Relaxed structures from a DFT study of these cases:
- bis(ethylcyclopentadienyl)ruthenium adsorbed on a full inhibitor layer of acetylacetone (enol) (bound by Hacac + OH* → C5H7O2* + H2O; 2.8 per nm²) on Cu2O(100) with 5.6 bridging OH per nm² (a model of copper's native oxide)
- the reaction Ru(EtCp)2 → C14H17Ru* + H* (by C-H scission, and then H2O leaves to the gas; Ru(EtCp)2 = bis(ethylcyclopentadienyl)ruthenium) at a full inhibitor layer of acetylacetone (enol) (bound by Hacac + OH* → C5H7O2* + H2O; 2.8 per nm²) on Cu2O(100) with 5.6 bridging OH per nm² (a model of copper's native oxide)
- the reaction [C5H7O2]* + Ru(EtCp)2 → EtCp* + [C5H7O2]Ru(EtCp)* (Ru(EtCp)2 = bis(ethylcyclopentadienyl)ruthenium) at a full inhibitor layer of acetylacetone (enol) (bound by Hacac + OH* → C5H7O2* + H2O; 2.8 per nm²) on Cu2O(100) with 5.6 bridging OH per nm² (a model of copper's native oxide)
- bis(ethylcyclopentadienyl)ruthenium adsorbed on a full inhibitor layer of acetylacetone (enol) (bound by Hacac + OH* → C5H7O2* + H2O; 2.8 per nm²), less one molecule per cell, on Cu2O(100) with 5.6 bridging OH per nm² (a model of copper's native oxide)
- the reaction Ru(EtCp)2 → C14H17Ru* + H* (by C-H scission, and then H2O leaves to the gas; Ru(EtCp)2 = bis(ethylcyclopentadienyl)ruthenium) at a full inhibitor layer of acetylacetone (enol) (bound by Hacac + OH* → C5H7O2* + H2O; 2.8 per nm²), less one molecule per cell, on Cu2O(100) with 5.6 bridging OH per nm² (a model of copper's native oxide)

They can include metastable forms and reference structures, such as a clean host or a free molecule. Learned potentials proposed many of the starting structures, and made any amorphous part.

A slab (C34Cu64H58O44Ru), relaxed in r2SCAN+rVV10 with the first 56 atoms held:
201
Lattice="11.9648 0 0 0 11.9648 0 0 0 32.5" pbc="T T F"
H 2.984 0.804 6.008
H 8.967 0.816 6.012
H 5.975 3.802 6.002
H 11.955 3.81 6.005
H 2.991 6.791 6.003
H 8.97 6.787 6
H 5.982 9.79 6.003
H 11.963 9.783 6.015
O 5.976 2.989 6.521
O 11.957 2.994 6.521
O 2.989 5.976 6.522
O 8.971 5.975 6.521
O 5.98 8.975 6.521
O 11.962 8.967 6.53
O 2.984 11.954 6.526
O 8.966 11.963 6.525
Cu 1.565 0.014 7.71
Cu 4.402 0.014 7.711
Cu 7.549 0.019 7.711
Cu 10.384 0.017 7.71
Cu 1.411 3.013 7.706
Cu 4.558 3.011 7.706
Cu 7.394 3.013 7.707
Cu 10.54 3.014 7.707
Cu 1.57 6.001 7.707
Cu 4.406 5.999 7.708
Cu 7.552 5.999 7.706
Cu 10.388 6.001 7.708
Cu 1.416 8.988 7.714
Cu 4.563 8.997 7.707
Cu 7.397 8.995 7.708
Cu 10.542 8.988 7.713
O 5.975 0.001 8.656
O 2.984 2.989 8.651
O 8.967 2.991 8.653
O 5.98 5.982 8.652
O 11.962 5.983 8.652
O 2.992 8.972 8.655
O 8.968 8.971 8.656
O 11.957 11.963 8.655
Cu 2.983 1.487 9.713
Cu 5.978 1.505 9.71
Cu 8.969 1.488 9.714
Cu 11.959 1.503 9.708
Cu 2.985 4.491 9.708
Cu 5.98 4.481 9.716
Cu 8.97 4.493 9.71
Cu 11.96 4.482 9.714
Cu 2.989 7.469 9.715
Cu 5.978 7.486 9.708
Cu 8.969 7.469 9.718
Cu 11.961 7.485 9.71
Cu 2.986 10.476 9.71
Cu 5.977 10.463 9.717
Cu 8.969 10.476 9.71
Cu 11.958 10.46 9.715
O 8.977 0.002 10.793
O 5.939 2.992 10.792
O 11.962 2.992 10.785
O 2.914 5.977 10.786
O 9.14 5.973 10.785
O 0.079 8.966 10.789
O 5.867 8.972 10.79
O 2.977 11.957 10.793
Cu 10.441 8.921 11.705
Cu 4.416 2.922 11.844
Cu 7.473 2.989 11.821
Cu 4.468 6.037 11.767
Cu 7.598 5.955 11.78
Cu 7.371 8.968 11.835
Cu 1.473 11.76 11.848
Cu 4.498 11.91 11.829
Cu 1.465 2.953 11.884
Cu 10.492 2.988 11.889
Cu 10.606 5.991 11.929
Cu 1.585 8.81 11.855
Cu 10.472 11.815 11.861
Cu 7.504 11.948 11.896
Cu 1.527 5.999 12.006
Cu 4.453 8.851 11.964
O 6.03 6.063 12.732
O 8.937 8.919 12.776
O 8.963 2.97 12.894
O 11.956 11.584 12.894
O 5.979 11.872 12.912
O 2.942 2.935 12.954
O 0.069 6.068 13.113
O 2.986 8.566 13.051
Cu 3.202 4.794 13.417
Cu 0.041 1.328 13.559
Cu 2.998 1.276 13.729
Cu 5.903 4.507 13.689
Cu 11.835 7.809 13.722
Cu 5.91 1.55 13.759
Cu 9.04 4.559 13.83
Cu 9.026 7.389 13.788
H 11.811 10.257 13.832
Cu 8.903 10.453 13.782
Cu 8.87 1.401 13.907
Cu 6.119 7.505 13.857
Cu 2.998 10.207 13.89
Cu 11.83 4.434 14.012
Cu 6.059 10.358 14.002
Cu 3.177 7.142 14.262
O 11.674 9.496 14.465
O 5.883 3.068 14.833
O 11.96 2.72 14.859
O 3.071 11.777 14.853
O 9.076 6.003 15
O 8.959 11.835 15.04
H 2.127 4.335 15.247
O 6.134 8.838 15.153
H 6.748 3.055 15.292
H 3.946 11.787 15.29
H 3.881 3.921 15.367
H 9.953 5.978 15.429
Cu 1.131 9.35 15.643
O 8.392 2.566 15.739
H 11.708 0.309 15.768
O 5.651 11.549 15.823
C 2.976 4.181 15.935
O 11.585 5.342 16.019
O 3.435 6.512 15.988
H 1.393 0.751 16.143
C 0.039 2.395 16.122
H 9.052 9.609 16.26
C 9.149 11.738 16.326
C 0.348 0.964 16.406
H 7.458 6.943 16.442
C 6.304 8.733 16.449
H 3.457 8.831 16.504
H 2.736 3.333 16.575
H 10.637 10.256 16.64
C 3.225 5.453 16.675
H 5.723 6.721 16.684
C 9.563 10.394 16.824
C 8.632 2.156 16.902
C 6.575 7.355 16.945
C 2.603 9.273 16.998
C 5.925 11.149 16.983
C 11.579 4.674 17.084
C 9.032 0.833 17.209
C 11.815 3.281 17.168
H 1.374 7.456 17.304
C 6.242 9.808 17.312
H 0.178 0.708 17.449
C 1.509 8.514 17.489
H 3.283 11.335 17.564
H 5.736 1.185 17.704
H 8.735 4.124 17.71
C 2.686 10.471 17.813
H 9.358 10.28 17.886
C 8.42 3.13 18.031
H 6.705 7.335 18.025
C 5.861 0.182 18.11
C 3.192 5.401 18.071
H 9.238 0.607 18.248
H 11.835 2.847 18.159
H 7.347 3.186 18.245
H 10.563 6.173 18.214
C 11.332 5.415 18.37
H 6.402 9.584 18.359
H 2.948 4.425 18.47
H 10.87 8.563 18.523
H 0.287 5.937 18.648
C 0.92 9.227 18.608
H 6.759 0.139 18.728
C 1.544 10.51 18.666
O 3.648 7.615 18.798
H 5.012 11.897 18.75
H 8.938 2.84 18.944
C 3.275 6.438 19.032
H 11.048 4.755 19.19
H 1.149 11.386 19.163
C 11.607 8.826 19.292
H 10.833 10.821 19.659
H 11.758 7.907 19.869
Ru 2.994 9.495 19.86
C 11.021 9.893 20.205
C 2.815 6.077 20.426
H 2.435 5.059 20.492
H 3.788 0.184 20.551
H 10.075 9.561 20.638
H 5.717 10.231 20.607
H 2.033 6.782 20.717
C 4.71 10.137 20.982
H 11.703 10.126 21.025
C 3.692 11.151 20.956
H 3.634 6.2 21.136
C 2.529 10.617 21.598
C 4.16 9.005 21.663
H 4.674 8.069 21.826
H 1.601 11.146 21.762
C 2.819 9.282 22.05
H 0.904 8.461 22.487
H 2.252 7.408 22.882
C 1.918 8.447 22.901
C 1.887 8.948 24.347
H 1.53 9.978 24.395
H 2.885 8.923 24.786
H 1.227 8.331 24.96

A slab (C20Cu64H40O44), relaxed in r2SCAN+rVV10 with the first 56 atoms held:
168
Lattice="11.9648 0 0 0 11.9648 0 0 0 27.5" pbc="T T F"
H 2.984 0.804 6.008
H 8.967 0.816 6.012
H 5.975 3.802 6.002
H 11.955 3.81 6.005
H 2.991 6.791 6.003
H 8.97 6.787 6
H 5.982 9.79 6.003
H 11.963 9.783 6.015
O 5.976 2.989 6.521
O 11.957 2.994 6.521
O 2.989 5.976 6.522
O 8.971 5.975 6.521
O 5.98 8.975 6.521
O 11.962 8.967 6.53
O 2.984 11.954 6.526
O 8.966 11.963 6.525
Cu 1.565 0.014 7.71
Cu 4.402 0.014 7.711
Cu 7.549 0.019 7.711
Cu 10.384 0.017 7.71
Cu 1.411 3.013 7.706
Cu 4.558 3.011 7.706
Cu 7.394 3.013 7.707
Cu 10.54 3.014 7.707
Cu 1.57 6.001 7.706
Cu 4.406 5.999 7.708
Cu 7.552 5.999 7.706
Cu 10.388 6.001 7.708
Cu 1.416 8.988 7.714
Cu 4.563 8.997 7.706
Cu 7.397 8.995 7.708
Cu 10.542 8.988 7.713
O 5.975 0.001 8.656
O 2.984 2.989 8.651
O 8.967 2.991 8.653
O 5.98 5.982 8.652
O 11.962 5.983 8.652
O 2.992 8.972 8.655
O 8.968 8.971 8.656
O 11.957 11.963 8.655
Cu 2.983 1.487 9.713
Cu 5.978 1.505 9.71
Cu 8.969 1.488 9.714
Cu 11.959 1.503 9.708
Cu 2.985 4.491 9.708
Cu 5.98 4.481 9.716
Cu 8.97 4.493 9.71
Cu 11.96 4.482 9.714
Cu 2.989 7.469 9.715
Cu 5.978 7.486 9.708
Cu 8.969 7.469 9.718
Cu 11.961 7.485 9.71
Cu 2.986 10.476 9.71
Cu 5.977 10.463 9.717
Cu 8.969 10.476 9.71
Cu 11.958 10.46 9.715
O 9.013 0.002 10.802
O 6.017 2.992 10.789
O 11.89 2.991 10.78
O 2.908 5.975 10.793
O 9.075 5.975 10.795
O 0.048 8.967 10.784
O 5.949 8.97 10.778
O 2.935 11.963 10.801
Cu 10.443 8.936 11.741
Cu 4.48 2.955 11.802
Cu 7.543 5.945 11.81
Cu 4.422 5.973 11.822
Cu 1.585 8.944 11.798
Cu 7.43 8.976 11.846
Cu 4.469 11.957 11.828
Cu 7.529 0.02 11.893
Cu 1.404 2.978 11.852
Cu 7.511 2.985 11.874
Cu 10.468 2.994 11.939
Cu 10.549 6.009 11.917
Cu 4.521 8.97 11.918
Cu 1.441 11.812 11.893
Cu 10.479 11.838 11.922
Cu 1.498 6.021 11.977
O 2.948 2.969 12.826
O 5.98 5.97 12.785
O 8.964 8.96 12.834
O 5.98 11.96 12.88
O 8.973 2.984 12.99
O 3.021 8.93 12.957
O 11.947 11.633 12.987
O 0.029 6.089 13.069
Cu 0.062 1.369 13.665
Cu 3.076 4.584 13.708
Cu 11.887 7.822 13.733
Cu 3.007 1.397 13.774
Cu 5.923 1.603 13.79
Cu 5.95 4.423 13.768
Cu 9.032 7.415 13.82
Cu 6.12 7.518 13.753
Cu 3.071 10.547 13.845
Cu 8.888 10.516 13.802
Cu 9.025 4.592 13.887
Cu 8.894 1.425 14.008
Cu 11.939 4.459 13.996
Cu 2.942 7.381 13.994
H 11.88 10.263 13.973
Cu 6.049 10.43 13.957
O 11.812 9.484 14.59
O 0.076 2.792 14.935
O 3.09 0.025 15.006
O 5.914 3.037 14.975
O 9.103 6.041 15.046
O 3.158 5.859 15.113
O 6.161 8.863 15.052
O 8.933 11.843 15.117
Cu 1.479 9.121 15.343
H 3.989 0.027 15.393
H 6.795 3.005 15.401
H 10.008 6.024 15.415
O 5.651 11.527 15.831
O 8.421 2.54 15.877
O 11.674 5.471 15.926
H 11.64 0.452 16.007
H 2.536 3.512 16.08
C 0.071 2.536 16.214
O 2.974 8.476 16.219
H 1.361 0.846 16.266
H 4.262 3.741 16.286
H 5.708 6.625 16.325
C 6.216 8.682 16.341
C 3.127 5.532 16.367
H 7.434 6.934 16.372
H 8.808 9.585 16.442
H 10.483 10.084 16.357
C 9.098 11.689 16.4
C 0.341 1.112 16.574
C 3.281 4.078 16.65
C 6.469 7.276 16.769
C 9.519 10.323 16.825
C 8.584 2.086 17.036
C 11.631 4.874 17.031
C 5.751 11.05 16.988
C 11.834 3.484 17.206
C 8.935 0.745 17.324
C 2.827 7.828 17.315
C 6.067 9.698 17.27
C 2.981 6.442 17.415
H 0.211 0.926 17.639
H 3.172 3.847 17.708
H 5.911 0.984 17.936
H 6.448 7.162 17.852
H 9.585 10.231 17.908
H 8.852 3.988 17.951
C 5.452 0.015 18.135
H 10.334 6.16 18.12
H 4.368 0.172 18.172
C 8.355 3.044 18.179
H 11.826 3.109 18.22
H 7.282 3.256 18.245
C 11.328 5.719 18.244
H 0.075 6.546 18.281
H 6.156 9.412 18.31
H 9.096 0.483 18.362
H 2.931 6.011 18.406
H 1.604 9.192 18.406
C 2.534 8.637 18.548
H 3.33 9.374 18.676
H 8.697 2.659 19.139
H 5.785 11.596 19.099
H 11.358 5.16 19.178
H 2.454 8.024 19.445

A slab (C34Cu64H56O43Ru), relaxed in r2SCAN+rVV10 with the first 56 atoms held:
198
Lattice="11.9648 0 0 0 11.9648 0 0 0 32.5" pbc="T T F"
H 2.984 0.804 6.008
H 8.967 0.816 6.012
H 5.975 3.802 6.002
H 11.955 3.81 6.005
H 2.991 6.791 6.003
H 8.97 6.787 6
H 5.982 9.79 6.003
H 11.963 9.783 6.015
O 5.976 2.989 6.521
O 11.957 2.994 6.521
O 2.989 5.976 6.522
O 8.971 5.975 6.521
O 5.98 8.975 6.521
O 11.962 8.967 6.53
O 2.984 11.954 6.526
O 8.966 11.963 6.525
Cu 1.565 0.014 7.71
Cu 4.402 0.014 7.711
Cu 7.549 0.019 7.711
Cu 10.384 0.017 7.71
Cu 1.411 3.013 7.706
Cu 4.558 3.011 7.706
Cu 7.394 3.013 7.707
Cu 10.54 3.014 7.707
Cu 1.57 6.001 7.707
Cu 4.406 5.999 7.708
Cu 7.552 5.999 7.706
Cu 10.388 6.001 7.708
Cu 1.416 8.988 7.714
Cu 4.563 8.997 7.707
Cu 7.397 8.995 7.708
Cu 10.542 8.988 7.713
O 5.975 0.001 8.656
O 2.984 2.989 8.651
O 8.967 2.991 8.653
O 5.98 5.982 8.652
O 11.962 5.983 8.652
O 2.992 8.972 8.655
O 8.968 8.971 8.656
O 11.957 11.963 8.655
Cu 2.983 1.487 9.713
Cu 5.978 1.505 9.71
Cu 8.969 1.488 9.714
Cu 11.959 1.503 9.708
Cu 2.985 4.491 9.708
Cu 5.98 4.481 9.716
Cu 8.97 4.493 9.71
Cu 11.96 4.482 9.714
Cu 2.989 7.469 9.715
Cu 5.978 7.486 9.708
Cu 8.969 7.469 9.718
Cu 11.961 7.485 9.71
Cu 2.986 10.476 9.71
Cu 5.977 10.463 9.717
Cu 8.969 10.476 9.71
Cu 11.958 10.46 9.715
O 6.087 3.002 10.794
O 11.78 2.985 10.792
O 3.138 5.981 10.8
O 8.709 5.974 10.782
O 6.032 8.964 10.781
O 11.958 8.969 10.775
O 3.087 11.963 10.772
O 9.023 11.963 10.794
Cu 4.525 3.087 11.74
Cu 1.536 5.945 11.722
Cu 10.308 5.886 11.695
Cu 1.57 0.035 11.795
Cu 1.362 3 11.783
Cu 1.559 8.961 11.757
Cu 10.429 9.042 11.803
Cu 4.6 11.868 11.82
Cu 7.526 11.937 11.845
Cu 10.513 0.041 11.877
Cu 4.614 8.983 11.944
Cu 7.459 9.101 11.928
Cu 7.455 2.783 12.009
Cu 10.368 2.844 11.996
Cu 7.303 5.921 12.008
Cu 4.489 5.985 12.087
O 11.895 5.746 12.607
O 2.967 3.072 12.691
O 0.096 0.106 12.874
O 3.037 8.986 12.853
O 8.983 9.209 12.939
O 6.07 11.928 12.931
O 8.901 2.597 13.127
O 5.922 5.921 13.251
Cu 5.586 1.719 13.409
Cu 11.914 7.358 13.495
Cu 9.017 7.454 13.542
Cu 0.148 10.387 13.623
Cu 3.047 1.544 13.701
Cu 2.753 4.602 13.676
Cu 8.969 4.307 13.767
Cu 2.782 7.431 13.83
Cu 2.966 10.583 13.779
Cu 0.193 1.612 13.911
Cu 11.95 4.372 13.881
Cu 6.324 7.677 13.866
Cu 5.939 10.368 13.923
Cu 9.548 10.631 13.973
Cu 9.429 1.351 14.421
O 9.022 5.93 14.591
O 0.015 8.826 14.595
O 2.962 0.13 14.857
O 2.578 5.934 14.964
Cu 6.068 5.586 15.121
H 9.854 5.945 15.109
H 0.841 8.744 15.118
O 0.267 2.985 15.168
O 6.464 9.043 15.188
H 3.814 0.068 15.346
O 10.054 11.779 15.379
O 11.454 5.641 15.6
H 9.211 8.658 15.619
O 2.448 8.667 15.674
O 5.387 11.545 15.742
H 3.082 3.708 15.87
C 2.97 5.807 16.208
C 7.288 9.36 16.151
O 9.051 2.279 16.349
H 8.162 7.416 16.287
C 8.448 8.461 16.387
C 0.495 3.019 16.452
H 10.917 9.543 16.471
H 0.748 0.904 16.564
C 3.359 4.437 16.636
H 0.299 10.635 16.584
C 10.392 11.623 16.633
C 6.211 11.546 16.695
H 2.212 1.823 16.777
H 4.444 4.407 16.79
C 11.736 5.385 16.799
C 2.872 8.237 16.782
C 6.499 5.748 16.947
C 7.133 10.501 16.927
H 6.383 1.686 17.033
C 1.146 1.806 17.026
C 11.251 10.45 16.967
H 8.146 4.259 17.058
C 3.061 6.87 17.086
C 0.241 4.125 17.242
C 9.467 1.832 17.444
H 0.123 7.379 17.426
H 8.896 8.64 17.363
C 7.663 5.116 17.502
H 4.151 9.773 17.47
C 10.085 0.565 17.618
C 6.224 0.77 17.611
H 2.887 4.172 17.579
H 5.425 7.561 17.724
H 7.848 10.639 17.727
C 11.557 6.498 17.792
C 6.221 6.844 17.849
H 10.494 6.752 17.839
C 3.242 9.267 17.813
H 2.46 10.027 17.867
H 11.309 10.3 18.045
H 5.249 0.857 18.099
H 1.031 1.756 18.108
H 3.45 6.629 18.064
H 0.483 4.028 18.293
H 6.999 0.69 18.371
H 9.939 3.59 18.539
H 10.442 0.326 18.611
C 9.35 2.682 18.682
C 8.114 5.832 18.658
H 8.317 3.004 18.826
H 11.912 6.244 18.791
H 3.424 8.839 18.797
H 4.096 2.932 18.908
C 7.216 6.924 18.88
Ru 6.168 5.064 19.13
H 2.466 5.231 19.28
H 8.966 5.594 19.282
H 5.791 9.343 19.366
H 9.704 2.162 19.571
C 4.688 3.491 19.617
H 8.153 8.69 19.6
H 6.521 2.224 19.834
C 7.378 7.982 19.929
C 5.975 3.113 20.104
C 6.105 8.76 20.233
C 4.292 4.704 20.268
C 2.933 5.33 20.262
H 3.021 6.404 20.456
H 5.292 8.078 20.494
H 7.766 7.52 20.842
H 1.91 3.62 21.12
C 6.392 4.093 21.054
H 6.256 9.453 21.064
C 5.358 5.072 21.151
C 2.022 4.689 21.312
H 1.029 5.145 21.305
H 7.322 4.092 21.602
H 5.363 5.941 21.794
H 2.441 4.801 22.314

A slab (C29Cu64H52O43Ru), relaxed in r2SCAN+rVV10 with the first 56 atoms held:
189
Lattice="11.9648 0 0 0 11.9648 0 0 0 30" pbc="T T F"
H 2.984 0.804 6.008
H 8.967 0.816 6.012
H 5.975 3.802 6.002
H 11.955 3.81 6.005
H 2.991 6.791 6.003
H 8.97 6.787 6
H 5.982 9.79 6.003
H 11.963 9.783 6.015
O 5.976 2.989 6.521
O 11.957 2.994 6.521
O 2.989 5.976 6.522
O 8.971 5.975 6.521
O 5.98 8.975 6.521
O 11.962 8.967 6.53
O 2.984 11.954 6.526
O 8.966 11.963 6.525
Cu 1.565 0.014 7.71
Cu 4.402 0.014 7.711
Cu 7.549 0.019 7.712
Cu 10.384 0.017 7.71
Cu 1.411 3.013 7.706
Cu 4.558 3.011 7.706
Cu 7.394 3.013 7.707
Cu 10.54 3.014 7.707
Cu 1.57 6.001 7.707
Cu 4.406 5.999 7.709
Cu 7.552 5.999 7.706
Cu 10.388 6.001 7.708
Cu 1.416 8.988 7.714
Cu 4.563 8.997 7.707
Cu 7.397 8.995 7.708
Cu 10.542 8.988 7.713
O 5.975 0.001 8.656
O 2.984 2.989 8.651
O 8.967 2.991 8.653
O 5.98 5.982 8.652
O 11.962 5.983 8.652
O 2.992 8.972 8.655
O 8.968 8.971 8.656
O 11.957 11.963 8.655
Cu 2.983 1.487 9.713
Cu 5.978 1.505 9.71
Cu 8.969 1.488 9.714
Cu 11.959 1.503 9.708
Cu 2.985 4.491 9.708
Cu 5.98 4.481 9.716
Cu 8.97 4.493 9.71
Cu 11.96 4.482 9.714
Cu 2.989 7.469 9.715
Cu 5.978 7.486 9.708
Cu 8.969 7.469 9.718
Cu 11.961 7.485 9.71
Cu 2.986 10.476 9.71
Cu 5.977 10.463 9.717
Cu 8.969 10.476 9.71
Cu 11.958 10.46 9.715
O 0.004 2.989 10.786
O 5.973 2.991 10.79
O 2.954 5.975 10.797
O 9.042 5.979 10.789
O 5.91 8.97 10.791
O 11.96 8.969 10.79
O 3.078 11.963 10.788
O 8.928 11.962 10.787
Cu 7.484 2.969 11.836
Cu 7.524 5.975 11.827
Cu 7.407 8.978 11.85
Cu 10.446 8.97 11.836
Cu 1.567 11.933 11.826
Cu 10.416 0.005 11.854
Cu 1.464 2.969 11.889
Cu 4.475 2.965 11.851
Cu 10.507 2.967 11.891
Cu 10.534 5.939 11.879
Cu 4.44 5.986 11.875
Cu 1.478 8.953 11.881
Cu 4.417 8.953 11.869
Cu 4.551 11.956 11.897
Cu 7.514 0.013 11.951
Cu 1.533 5.958 11.965
O 0.018 11.953 12.806
O 2.976 2.938 12.918
O 8.98 2.916 12.89
O 5.999 5.996 12.85
O 8.925 9.014 12.877
O 6.024 0.008 13.016
O 0.028 5.909 13.009
O 2.95 8.939 12.974
Cu 0.083 1.527 13.79
Cu 5.963 4.447 13.825
Cu 3.114 4.542 13.81
Cu 9.012 4.523 13.788
Cu 9.045 7.421 13.779
Cu 5.852 7.526 13.841
Cu 11.877 7.552 13.839
Cu 11.915 10.404 13.779
Cu 3.099 1.372 13.867
Cu 5.942 1.613 13.903
Cu 5.886 10.386 13.917
Cu 3.057 10.54 13.883
Cu 9.063 10.533 13.894
Cu 9.053 1.413 13.978
Cu 11.963 4.392 14.088
Cu 2.952 7.416 14.062
O 9.047 5.979 14.915
O 5.973 3.064 15.043
O 5.603 8.931 14.996
O 11.865 9.018 14.98
O 0.143 2.814 15.14
O 3.126 5.859 15.149
O 3.166 11.952 15.095
O 9.13 11.9 15.171
H 6.878 3.059 15.419
H 9.894 5.945 15.401
H 0.791 8.989 15.396
H 4.047 11.938 15.494
O 8.551 2.636 15.757
H 6.105 8.891 15.825
O 2.34 8.45 15.927
O 11.497 5.429 16.026
H 7.879 7.604 16.157
H 11.963 0.479 16.291
H 1.658 0.999 16.448
C 0.244 2.589 16.422
H 2.78 3.536 16.356
C 3.052 5.641 16.432
H 10.49 10.059 16.394
H 4.448 4.038 16.522
C 9.342 11.856 16.46
C 0.641 1.203 16.802
H 5.51 6.499 16.778
H 6.589 11.121 16.812
C 8.782 2.283 16.94
C 3.429 4.262 16.858
H 8.814 9.86 16.905
H 4.198 9.885 16.978
C 9.691 10.511 16.994
C 2.216 7.904 17.052
C 11.627 4.907 17.157
C 7.529 7.378 17.153
C 9.222 0.984 17.3
C 0.039 3.558 17.384
C 2.65 6.592 17.354
C 6.287 6.76 17.482
H 8.588 4.295 17.622
C 6.136 10.736 17.716
H 0.466 8.834 17.793
C 4.859 10.099 17.807
H 0.584 1.042 17.877
H 3.345 4.126 17.935
C 8.501 3.286 18.028
H 9.978 10.553 18.045
H 11.447 6.803 18.118
C 1.507 8.71 18.112
H 1.939 9.711 18.159
H 9.435 0.807 18.347
H 0.154 3.243 18.413
H 7.466 3.155 18.362
C 11.324 5.752 18.369
H 2.587 6.268 18.384
C 8.261 7.565 18.362
H 9.242 8.006 18.437
Ru 6.401 8.701 18.483
H 10.279 5.596 18.659
H 9.153 3.157 18.893
C 6.253 6.571 18.898
C 6.695 10.792 19.029
H 1.521 8.242 19.096
H 11.952 5.488 19.221
C 4.636 9.773 19.179
H 7.648 11.227 19.291
H 5.444 6.124 19.458
C 7.483 7.06 19.453
H 3.767 9.274 19.574
C 5.767 10.201 19.946
H 10.007 7.544 20.676
C 7.922 6.972 20.882
H 8.908 8.901 20.918
H 8.187 5.929 21.102
C 9.11 7.868 21.209
C 5.914 10.12 21.434
H 7.08 7.21 21.538
H 5.005 8.162 21.626
H 6.944 9.843 21.679
H 5.764 11.12 21.859
H 3.912 9.495 21.993
C 4.942 9.148 22.092
H 9.334 7.848 22.277
H 5.155 9.041 23.156
